Relaxed surfaces of BaSr4Ni (C2/c)

Miller indices refer to the conventional cell with roughly a = 19.2 Å, b = 7.4 Å, c = 8.3 Å, beta = 106.7°. A slab's termination, or an adsorbate's site, needn't be the most stable one. Unless it was free, the lattice is the bulk crystal's, which may come from another functional.

A (100) slab (8 Ba, 8 Ni and 32 Sr atoms, net moment 3.3 μB), relaxed in r2SCAN:
48
Lattice="8.3067 0 0 0 14.9067 0 0 0 34.4581" pbc="T T F"
Ba 2.25 6.599 7.896
Ba 6.403 8.308 7.896
Sr 7.158 4.483 9.898
Sr 3.005 10.424 9.898
Sr 3.08 2.951 9.992
Sr 7.233 11.956 9.992
Sr 4.36 6.935 11.701
Sr 0.207 7.972 11.701
Sr 0.149 0.557 11.777
Sr 4.302 14.349 11.777
Ni 2.73 1.83 12.576
Ni 6.884 5.593 12.581
Ni 2.731 9.314 12.581
Ni 6.883 13.077 12.576
Sr 5.267 3.193 13.423
Sr 1.111 4.233 13.375
Sr 5.265 10.673 13.375
Sr 1.113 11.714 13.423
Sr 6.538 6.829 15.247
Sr 2.384 8.077 15.247
Sr 2.352 0.635 15.271
Sr 6.505 14.271 15.271
Ba 7.6 3.127 17.229
Ba 3.446 4.354 17.229
Ba 7.6 10.552 17.229
Ba 3.446 11.78 17.229
Sr 4.541 0.635 19.187
Sr 0.355 6.829 19.211
Sr 4.508 8.077 19.211
Sr 0.387 14.271 19.187
Sr 1.626 3.193 21.035
Sr 5.779 11.714 21.035
Sr 5.781 4.233 21.083
Sr 1.628 10.673 21.083
Ni 4.162 1.83 21.882
Ni 0.008 5.593 21.877
Ni 4.162 9.314 21.877
Ni 0.009 13.077 21.882
Sr 6.743 0.557 22.681
Sr 2.59 14.349 22.681
Sr 2.532 6.935 22.757
Sr 6.685 7.972 22.757
Sr 3.812 2.951 24.467
Sr 7.966 11.956 24.467
Sr 8.041 4.483 24.56
Sr 3.888 10.424 24.56
Ba 4.643 6.599 26.562
Ba 0.489 8.308 26.562

A (110) slab (6 Ba, 6 Ni and 24 Sr atoms, net moment 2.6 μB), relaxed in r2SCAN with the first 7 atoms held:
36
Lattice="8.3067 0 0 -2.7838 10.0458 0 0 0 35.3369" pbc="T T F"
Sr 0.355 4.735 16.297
Sr -1.623 8.448 16.491
Sr 2.53 8.05 17.487
Ba 3.446 1.986 17.817
Ni -0.022 6.774 18.406
Ba 7.6 1.516 18.996
Sr 5.732 5.498 19.325
Sr 7.131 3.228 8.319
Sr 2.553 1.809 8.585
Sr 5.139 9.168 8.643
Sr 0.512 7.687 9.434
Ni 0.161 1.326 10.504
Ba 3.743 5.183 10.66
Ni -0.761 10.043 10.689
Sr 5.422 0.82 11.025
Ba -0.485 4.169 12.026
Sr 5.738 8.432 12.435
Sr 2.282 1.64 13.266
Sr 1.575 7.827 13.489
Sr 6.552 1.071 14.936
Ni 4.123 8.182 14.94
Sr 4.534 5.234 14.977
Sr 1.576 5.099 20.315
Sr -0.408 8.819 20.493
Sr 3.749 8.306 21.814
Ni 4.144 5.387 21.87
Sr 4.471 2.46 21.997
Sr 0.248 1.875 23.292
Sr 6.709 5.721 23.432
Sr 2.533 5.193 24.356
Ba 0.618 9.357 24.7
Ni -0.012 4.012 25.387
Sr 5.776 2.891 26.233
Ba 4.629 8.584 26.219
Sr 1.487 2.286 27.143
Sr -0.029 6.132 27.326

A (31-1) slab (6 Ba, 6 Ni and 24 Sr atoms, net moment 2.5 μB), relaxed in r2SCAN:
36
Lattice="11.1603 0 0 1.6219 11.3486 0 0 0 29.8528" pbc="T T F"
Sr 3.402 2.624 8.168
Sr 3.271 10.197 8.716
Sr 7.669 3.282 9.291
Ba 1.144 6.083 9.45
Sr 7.233 11.165 10.213
Ni 2.799 0.894 10.333
Ni 8.391 0.905 10.553
Sr 11.193 2.008 10.693
Ba 5.555 6.914 10.656
Sr 10.992 9.669 11.414
Sr 3.789 3.103 12.139
Sr 9.414 5.633 12.534
Sr 3.903 10.599 12.742
Sr 7.857 1.878 13.217
Sr 2.289 6.622 13.781
Ba 7.641 9.27 14.175
Sr 0.531 2.96 14.874
Ni 3.3 4.095 14.926
Ni 8.88 4.095 14.926
Sr 6.068 5.229 14.979
Ba 11.741 10.268 15.678
Sr 4.31 1.568 16.072
Sr 9.902 6.312 16.636
Sr 4.318 8.939 17.111
Sr 8.346 2.556 17.318
Sr 2.81 5.087 17.714
Sr 8.39 9.869 18.439
Ba 1.045 1.275 19.196
Sr 6.567 6.182 19.16
Ni 9.369 7.284 19.3
Ni 3.8 7.296 19.52
Sr 12.149 8.373 19.64
Ba 5.456 2.106 20.403
Sr 10.091 4.908 20.561
Sr 4.95 9.341 21.136
Sr 3.198 5.566 21.685

A (112) slab (8 Ba, 8 Ni and 32 Sr atoms, net moment 4.3 μB), relaxed in r2SCAN with the first 13 atoms held:
48
Lattice="10.4244 0 0 -3.1108 16.779 0 0 0 29.0345" pbc="T T F"
Ni 6.534 16.121 13.189
Sr 1.285 0.98 14.53
Sr 9.021 4.509 14.504
Sr 3.832 11.135 14.564
Ba 0.994 14.469 14.559
Sr 6.432 7.81 14.7
Ni 6.757 10.796 14.84
Sr 7.082 13.781 14.98
Sr 4.915 3.832 15.15
Ba 2.096 7.123 15.121
Sr -0.743 10.456 15.116
Sr 7.604 0.303 15.176
Ni 6.98 5.47 16.491
Ba 6.317 2.474 7.932
Sr 0.78 9.024 8.043
Sr -1.728 12.374 8.128
Sr 6.07 15.686 8.055
Ba 4.281 11.693 8.399
Sr 1.938 1.381 8.495
Sr 7.196 8.334 8.545
Sr 1.47 15.061 8.523
Ni -1.474 15.316 8.469
Sr -0.597 4.892 8.745
Ni -1.217 10.004 9.835
Ba 3.666 8.293 11.162
Sr 0.867 11.639 11.193
Sr 6.534 5.033 11.331
Sr -1.833 15.139 11.281
Sr 9.112 1.69 11.379
Ni 9.459 4.685 11.566
Sr -0.699 7.692 11.705
Ba 4.789 1.014 11.804
Sr 1.965 4.3 11.801
Sr 7.141 10.938 11.83
Sr 4.453 14.462 11.886
Sr 3.883 14.125 16.869
Sr 8.963 7.143 17.779
Sr 5.986 10.816 17.807
Sr 4.365 0.326 17.991
Ba 1.449 3.848 17.976
Ni 2.928 11.925 18.023
Sr 7.555 2.957 18.245
Ni 4.144 16.602 18.206
Sr 5.014 6.323 18.347
Ba 0.025 12.878 18.48
Sr 7.027 16.308 18.451
Sr 2.154 9.385 18.768
Sr 3.704 14.053 20.293

A (100) slab (4 Ba, 4 Ni and 16 Sr atoms, net moment 0.1 μB), relaxed in r2SCAN with the first 10 atoms held:
24
Lattice="7.4534 0 0 0 8.3067 0 0 0 32.469" pbc="T T F"
Ni 5.59 2.761 12.565
Ni 1.863 6.915 12.565
Sr 3.19 1.16 13.408
Sr 4.263 5.314 13.408
Sr 6.792 2.384 15.24
Sr 0.661 6.538 15.24
Ba 3.092 3.446 17.229
Ba 4.361 7.6 17.229
Sr 0.661 0.355 19.218
Sr 6.792 4.508 19.218
Ba 1.063 2.479 7.723
Ba 6.391 6.632 7.723
Sr 4.609 3.021 9.893
Sr 2.845 7.175 9.893
Sr 6.919 0.22 11.689
Sr 0.534 4.374 11.689
Sr 4.248 1.637 21.054
Sr 3.205 5.79 21.054
Ni 1.856 0.015 21.933
Ni 5.597 4.168 21.933
Sr 0.532 2.562 22.738
Sr 6.921 6.715 22.738
Sr 4.412 3.847 24.482
Sr 3.041 8 24.482

A (111) slab (6 Ba, 6 Ni and 24 Sr atoms, net moment 2.6 μB), relaxed in r2SCAN:
36
Lattice="10.4244 0 0 -0.4463 11.1514 0 0 0 30.1018" pbc="T T F"
Sr 0.839 6.097 8.103
Sr 7.208 5.485 8.39
Sr 8.76 9.383 9.085
Ba 4.286 8.648 9.164
Sr 6.58 1.378 9.941
Ni 9.255 6.609 10.051
Sr 1.895 0.718 10.19
Ni 9.428 0.972 10.241
Ba 3.808 4.649 10.957
Sr 9.7 3.832 11.151
Sr 0.922 7.767 11.821
Sr 7.18 6.989 12.249
Sr 8.608 11.125 12.91
Sr 4.448 10.347 13.238
Sr 6.48 3.09 14.044
Ba 2.075 2.336 14.224
Sr 3.831 6.322 14.908
Ni 6.98 0.335 15.051
Ni 6.757 5.911 15.051
Sr 9.683 5.501 15.193
Ba 1.014 9.486 15.878
Sr 7.034 8.732 16.058
Sr 9.066 1.475 16.864
Sr 4.906 0.698 17.192
Sr 6.334 4.833 17.853
Sr 2.168 4.055 18.281
Sr 3.814 7.99 18.951
Ba 9.706 7.174 19.145
Ni 4.086 10.85 19.861
Sr 1.194 11.104 19.912
Ni 4.259 5.214 20.051
Sr 6.934 10.444 20.16
Ba 9.228 3.174 20.938
Sr 4.754 2.44 21.017
Sr 6.306 6.337 21.712
Sr 2.25 5.725 21.999

A (11-1) slab (4 Ba, 4 Ni and 16 Sr atoms, net moment 0.4 μB), relaxed in r2SCAN:
24
Lattice="10.4244 0 0 4.8828 10.0355 0 0 0 26.5144" pbc="T T F"
Sr 7.491 5.555 8.043
Ba 2.88 5.254 8.466
Sr 9.953 2.538 9.363
Sr 5.836 2.08 9.864
Sr 7.497 9.475 10.037
Ni 7.894 4.195 10.479
Ni 10.354 9.221 10.532
Sr 13.218 8.904 10.88
Sr 9.94 6.328 11.197
Sr 5.777 5.824 11.759
Ba 2.362 3.178 12.459
Sr 8.365 2.838 13.141
Sr 10.053 9.879 13.373
Ba 5.631 9.539 14.055
Sr 12.641 6.893 14.756
Sr 8.478 6.39 15.318
Sr 5.2 3.813 15.635
Ni 8.064 3.496 15.983
Ni 10.524 8.523 16.035
Sr 10.921 3.242 16.478
Sr 7.7 0.602 16.65
Sr 3.582 0.144 17.152
Ba 5.114 7.463 18.049
Sr 10.927 7.162 18.471

A (21-1) slab (8 Ba, 8 Ni and 32 Sr atoms, net moment 2.7 μB), relaxed in r2SCAN:
48
Lattice="11.1603 0 0 -2.9389 20.0634 0 0 0 27.9245" pbc="T T F"
Sr 3.023 4.788 8.017
Sr 4.572 8.671 8.313
Ba 5.152 1.056 9.503
Sr 8.799 9.062 9.594
Sr 6.794 5.41 9.723
Ni 3.994 6.492 10.033
Ni 9.56 6.434 10.225
Sr -0.536 3.754 10.431
Ba 2.274 11.821 10.394
Sr 1.201 7.491 10.529
Sr 4.313 16.055 10.579
Sr 6.141 19.74 10.809
Ba 6.72 12.355 11.787
Sr 3.465 4.34 12.03
Sr 4.977 8.303 12.246
Sr 8.394 16.544 12.33
Sr 1.91 0.255 12.367
Ni 5.549 17.619 12.617
Ni -0.025 17.628 12.79
Sr 9.052 6.839 13.037
Ba 7.248 2.708 13.149
Sr 2.736 18.706 13.168
Sr 0.978 14.892 13.252
Sr -0.621 10.686 13.367
Sr 5.07 15.497 14.557
Sr 3.471 11.291 14.673
Ba 0.14 3.412 14.776
Sr 1.713 7.477 14.757
Sr 6.557 19.344 14.888
Ni 4.473 8.555 15.134
Ni -1.1 8.564 15.308
Sr 5.477 5.864 15.558
Sr 7.215 9.639 15.595
Sr -0.528 17.88 15.679
Sr 3.922 1.78 15.895
Ba 8.889 13.828 16.137
Sr 9.468 6.443 17.115
Sr 0.136 10.128 17.346
Sr 3.248 18.692 17.395
Sr 7.923 2.365 17.493
Ba 2.175 14.362 17.531
Ni 6.049 19.748 17.7
Ni 0.454 19.691 17.892
Sr 0.593 0.709 18.202
Sr 6.81 17.121 18.33
Ba 2.235 5.063 18.422
Sr -0.123 17.511 19.611
Sr 4.365 1.331 19.907

A (21-1) slab (12 Ba, 12 Ni and 48 Sr atoms, net moment 3.1 μB), relaxed in r2SCAN:
72
Lattice="11.1603 0 0 -2.9389 20.0634 0 0 0 33.0835" pbc="T T F"
Sr 3.064 4.677 8.133
Sr 4.593 8.585 8.311
Sr 8.818 9.001 9.578
Ba 5.084 0.88 9.693
Sr 6.83 5.366 9.762
Ni 4.035 6.448 10.086
Ni 9.59 6.384 10.253
Ba 2.273 11.775 10.297
Sr -0.506 3.705 10.476
Sr 1.233 7.447 10.581
Sr 4.307 16.063 10.596
Sr 6.123 19.723 10.836
Ba 6.714 12.373 11.691
Sr 3.509 4.365 12.157
Sr 8.4 16.575 12.247
Sr 4.982 8.317 12.257
Sr 1.849 0.288 12.425
Ni 5.577 17.582 12.661
Ni 0.004 17.703 12.725
Ba 7.343 2.7 13.145
Sr 9.091 6.795 13.07
Sr 0.975 14.924 13.069
Sr -0.598 10.618 13.246
Sr 2.79 18.678 13.267
Sr 5.074 15.448 14.618
Sr 3.438 11.351 14.67
Ba 0.135 3.38 14.806
Sr 1.712 7.548 14.897
Sr 6.606 19.278 14.944
Ni 4.487 8.631 15.189
Ni -1.11 8.59 15.267
Sr 7.253 9.696 15.515
Sr 5.584 5.904 15.631
Ba 8.849 13.78 15.692
Sr -0.473 17.852 15.655
Sr 4.04 1.671 15.84
Sr 9.53 6.488 17.244
Sr -0.056 10.37 17.429
Ba 1.782 14.443 17.392
Sr 7.986 2.254 17.452
Sr 3.378 18.526 17.569
Ni 0.581 19.633 17.817
Ni 6.145 19.591 17.894
Sr 4.026 8.945 18.14
Sr 0.698 0.611 18.187
Ba 2.275 4.778 18.278
Sr 7.193 16.871 18.414
Sr 5.557 12.775 18.466
Sr 7.841 9.544 19.817
Sr 0.069 17.604 19.837
Ba 6.227 5.459 19.939
Sr 4.48 1.364 20.014
Sr -1.504 13.298 20.014
Ni -0.533 10.519 20.359
Ni 5.054 10.64 20.422
Sr 0.562 7.871 20.658
Sr 2.232 11.647 20.837
Sr 5.649 19.905 20.826
Sr 10.061 3.794 20.927
Ba 3.918 15.849 21.392
Sr 4.509 8.499 22.247
Sr 1.177 0.712 22.502
Sr 6.324 12.159 22.488
Sr 2.916 4.454 22.607
Ni 3.98 1.775 22.83
Ba 8.358 16.447 22.787
Ni 9.535 1.711 22.998
Sr 6.74 2.793 23.321
Ba 8.487 7.279 23.391
Sr 1.813 19.221 23.506
Sr 6.039 19.637 24.773
Sr 10.506 3.481 24.95

A (510) slab (12 Ba, 12 Ni and 48 Sr atoms, net moment 2.7 μB), relaxed in r2SCAN with the first 25 atoms held:
72
Lattice="8.3067 0 0 -2.7838 20.8383 0 0 0 39.0354" pbc="T T F"
Ni 4.131 7.931 16.526
Sr -0.399 11.386 17.788
Sr 6.683 7.122 17.875
Ba 0.662 15.585 17.91
Sr 5.732 3.034 18.034
Sr 1.724 19.832 18.009
Ni -0.022 4.599 18.194
Sr 2.53 6.163 18.355
Sr 3.754 10.204 18.38
Sr 1.579 2.075 18.514
Ba 4.816 14.45 18.479
Sr -2.429 18.65 18.601
Ni 4.131 1.266 19.863
Sr -0.399 4.721 21.125
Sr 6.683 0.458 21.211
Ba 0.662 8.92 21.247
Sr 1.724 13.167 21.346
Sr 2.948 17.208 21.371
Ni 5.501 18.772 21.531
Sr 3.754 3.539 21.717
Sr -0.254 20.336 21.692
Ba 4.816 7.786 21.815
Sr 5.878 11.985 21.937
Sr -1.205 16.248 21.851
Ni 1.347 15.44 23.2
Ba 3.272 16.834 8.363
Sr 6.639 0.256 8.788
Ba -0.762 14.599 8.807
Sr -0.865 19.174 9.398
Sr 1.696 1.948 11.111
Ba 3.943 8.654 11.056
Sr 4.198 13.112 11.124
Ni 5.128 20.631 11.383
Sr 6.125 2.793 11.803
Ba -0.149 6.65 11.759
Sr 0.068 11.188 11.899
Sr 5.38 17.261 11.872
Sr 2.031 19.679 11.917
Sr 1.397 15.622 12.167
Ni -1.196 20.05 12.411
Ni 4 14.965 13.326
Ba 7.753 0.167 14.517
Sr 4.395 5.767 14.508
Sr -1.747 13.869 14.484
Ba 3.382 1.335 14.719
Sr 5.788 9.693 14.716
Ni -0.057 11.349 14.846
Sr -0.486 18.183 14.791
Sr 2.498 12.865 14.937
Sr 1.613 8.815 15.116
Sr 0.232 4.429 15.295
Sr 3.574 16.983 15.342
Sr 5.192 18.891 24.428
Sr 3.913 14.637 24.512
Ba 0.652 2.259 24.615
Sr 1.717 6.499 24.661
Sr 2.989 10.556 24.683
Ni 5.522 12.142 24.88
Sr -0.239 13.684 25.002
Sr 0.998 17.625 24.994
Ba 4.729 1.045 25.206
Sr 5.901 5.316 25.245
Sr -1.141 9.625 25.159
Ni 1.389 8.805 26.543
Sr 5.208 12.276 27.685
Sr 4.004 8.075 27.775
Sr 3.038 4.085 27.952
Ni 5.528 5.554 28.233
Sr 1.057 11.018 28.291
Sr -0.19 7.061 28.358
Sr 7.032 3.119 28.478
Sr 5.11 5.85 30.994

A (310) slab (6 Ba, 6 Ni and 24 Sr atoms, net moment 0.5 μB), relaxed in r2SCAN with the first 19 atoms held:
36
Lattice="8.3067 0 0 -2.7838 14.561 0 0 0 31.8465" pbc="T T F"
Sr 1.579 10.874 12.461
Sr 4.508 7.759 12.675
Sr 0.355 6.744 13.522
Ba 3.446 3.603 13.553
Ni 4.131 10.396 13.959
Ba 7.6 2.628 14.366
Sr -0.399 14.048 14.396
Sr 3.754 13.033 15.243
Sr -1.623 9.918 15.457
Sr 2.53 9.094 16.145
Ni -0.022 7.535 16.347
Sr 5.732 5.976 16.549
Sr 1.579 5.151 17.236
Sr 4.508 2.036 17.45
Sr 0.355 1.021 18.297
Ba 0.662 12.441 18.328
Ni 4.131 4.673 18.734
Ba 4.816 11.467 19.141
Sr -0.399 8.326 19.171
Ba 3.96 10.107 8.712
Sr 7.735 0 9.043
Sr 0.247 12.768 9.049
Ba -0.207 8.195 9.608
Sr 2.316 2.413 9.969
Sr 6.786 3.797 10.651
Ni -0.923 14.427 11.304
Ni -0.032 1.133 11.627
Sr 5.182 0.232 11.782
Sr 5.734 11.923 11.912
Sr 3.76 7.228 19.982
Sr 6.724 4.243 20.149
Sr 2.551 3.38 20.914
Sr 5.785 0.374 21.214
Ni -0.047 1.891 21.151
Sr -1.296 14.147 21.939
Sr -0.456 2.792 23.778

A (310) slab (10 Ba, 10 Ni and 40 Sr atoms, net moment 3.7 μB), relaxed in r2SCAN with the first 19 atoms held:
60
Lattice="8.3067 0 0 -2.7838 14.561 0 0 0 41.397" pbc="T T F"
Sr 1.579 5.151 17.236
Sr 4.508 2.036 17.45
Sr 0.355 1.021 18.297
Ba 0.662 12.441 18.328
Ni 4.131 4.673 18.734
Ba 4.816 11.467 19.141
Sr -0.399 8.326 19.171
Sr 3.754 7.311 20.018
Sr 6.683 4.195 20.232
Sr 2.53 3.371 20.92
Ni -0.022 1.812 21.122
Sr 5.732 0.253 21.324
Sr -1.205 13.99 22.012
Sr 1.724 10.874 22.226
Ba 0.662 6.718 23.103
Sr 5.878 9.859 23.073
Ni 1.347 13.512 23.51
Sr -0.399 2.603 23.947
Ba 4.816 5.744 23.916
Sr 6.794 0.864 8.244
Ba 3.381 11.108 8.747
Sr -0.66 13.658 9.256
Ba -0.621 8.886 9.699
Sr 1.882 3.027 9.966
Sr 6.34 4.259 10.488
Ni 8.016 1.155 10.844
Sr 4.942 0.435 11.593
Ni 1.715 0.756 11.89
Sr 5.441 12.517 12.037
Sr 4.248 8.118 12.305
Sr 1.451 11.031 12.658
Sr 0.158 6.723 13.487
Ba 3.499 3.67 13.635
Ba -0.413 2.292 13.753
Ni 4.037 10.599 13.944
Sr -0.39 14.196 14.651
Sr -1.714 9.935 15.379
Sr 3.642 13.098 15.455
Sr 2.504 9.061 16.072
Ni -0.058 7.551 16.319
Sr 5.754 5.965 16.541
Sr 3.743 1.555 24.827
Sr 3.901 13.035 25.035
Sr -0.242 12.198 25.701
Ni 5.517 10.645 25.916
Sr 2.972 9.093 26.112
Sr -1.16 8.242 26.758
Sr 1.715 5.099 26.974
Sr 5.889 4.061 27.823
Ba 0.635 0.979 27.906
Ni 1.378 7.742 28.288
Sr 5.231 11.425 28.705
Ba 1.92 14.466 28.804
Sr 1.025 10.275 29.536
Sr 3.996 7.311 29.646
Sr -0.207 6.452 30.443
Sr 3.023 3.478 30.75
Ni 5.514 4.965 30.679
Sr 7.017 2.651 31.481
Sr 5.098 5.899 33.296

A (10-1) slab (6 Ba, 6 Ni and 24 Sr atoms, net moment 0.4 μB), relaxed in r2SCAN:
36
Lattice="7.4534 0 0 0 18.8581 0 0 0 27.4321" pbc="T T F"
Sr 6.917 4.745 8.178
Sr 4.263 14.174 8.178
Sr 2.976 2.704 8.861
Sr 0.75 12.133 8.861
Ba 6.75 0.153 9.206
Ba 4.43 9.582 9.206
Ni 1.793 5.18 9.749
Ni 1.933 14.609 9.749
Sr 0.66 7.764 10.601
Sr 3.066 17.193 10.601
Sr 4.258 5.73 11.383
Sr 6.922 15.159 11.383
Sr 0.515 3.835 12.011
Sr 3.212 13.264 12.011
Sr 4.36 1.849 12.808
Sr 6.82 11.278 12.808
Ni 5.59 4.413 13.716
Ba 3.215 9.127 13.716
Ni 5.59 13.842 13.716
Ba 0.512 18.556 13.716
Sr 6.82 6.977 14.624
Sr 4.36 16.406 14.624
Sr 3.212 4.991 15.421
Sr 0.515 14.42 15.421
Sr 6.922 3.096 16.05
Sr 4.258 12.525 16.05
Sr 3.066 1.062 16.831
Sr 0.66 10.491 16.831
Ni 1.933 3.646 17.683
Ni 1.793 13.075 17.683
Ba 4.43 8.673 18.226
Ba 6.75 18.102 18.226
Sr 0.75 6.122 18.571
Sr 2.976 15.551 18.571
Sr 4.263 4.081 19.255
Sr 6.917 13.51 19.255

A (11-2) slab (6 Ba, 6 Ni and 24 Sr atoms, net moment 2.7 μB), relaxed in r2SCAN with the first 14 atoms held:
36
Lattice="10.4244 0 0 -2.8771 15.3052 0 0 0 26.7007" pbc="T T F"
Sr -0.483 3.961 11.52
Sr 2.883 14.942 11.56
Sr -0.507 8.146 12.082
Ni 7.877 5.945 12.256
Sr 5.836 3.745 12.43
Sr 5.812 7.93 12.992
Sr -0.431 12.254 12.951
Sr 2.511 1.332 13.634
Ba 5.657 12.238 13.758
Ni 5.435 1.265 14.066
Ba 2.337 5.598 14.374
Sr 8.36 1.199 14.498
Sr 2.182 9.906 15.14
Sr 8.425 5.582 15.181
Sr 4.362 13.35 8.045
Sr 7.157 2.094 8.563
Ni 2.368 15.252 8.793
Sr 0.29 13.037 8.855
Sr 3.129 1.924 9.333
Sr 7.331 6.333 9.487
Ba 2.878 6.324 9.92
Sr 7.414 10.651 10.04
Ni -0.107 10.653 10.525
Ba 7.248 14.937 10.794
Sr 2.808 10.539 10.913
Sr -1.775 9.665 15.643
Sr 2.221 14.014 15.763
Ni 0.144 11.867 15.894
Sr 5.162 2.866 16.461
Ni 6.454 7.978 16.48
Sr -1.891 13.854 16.553
Ba 0.734 3.111 17.525
Sr 4.125 6.817 17.802
Ba 5.563 10.587 17.864
Sr 0.602 11.06 18.582
Sr 8.194 7.233 18.727
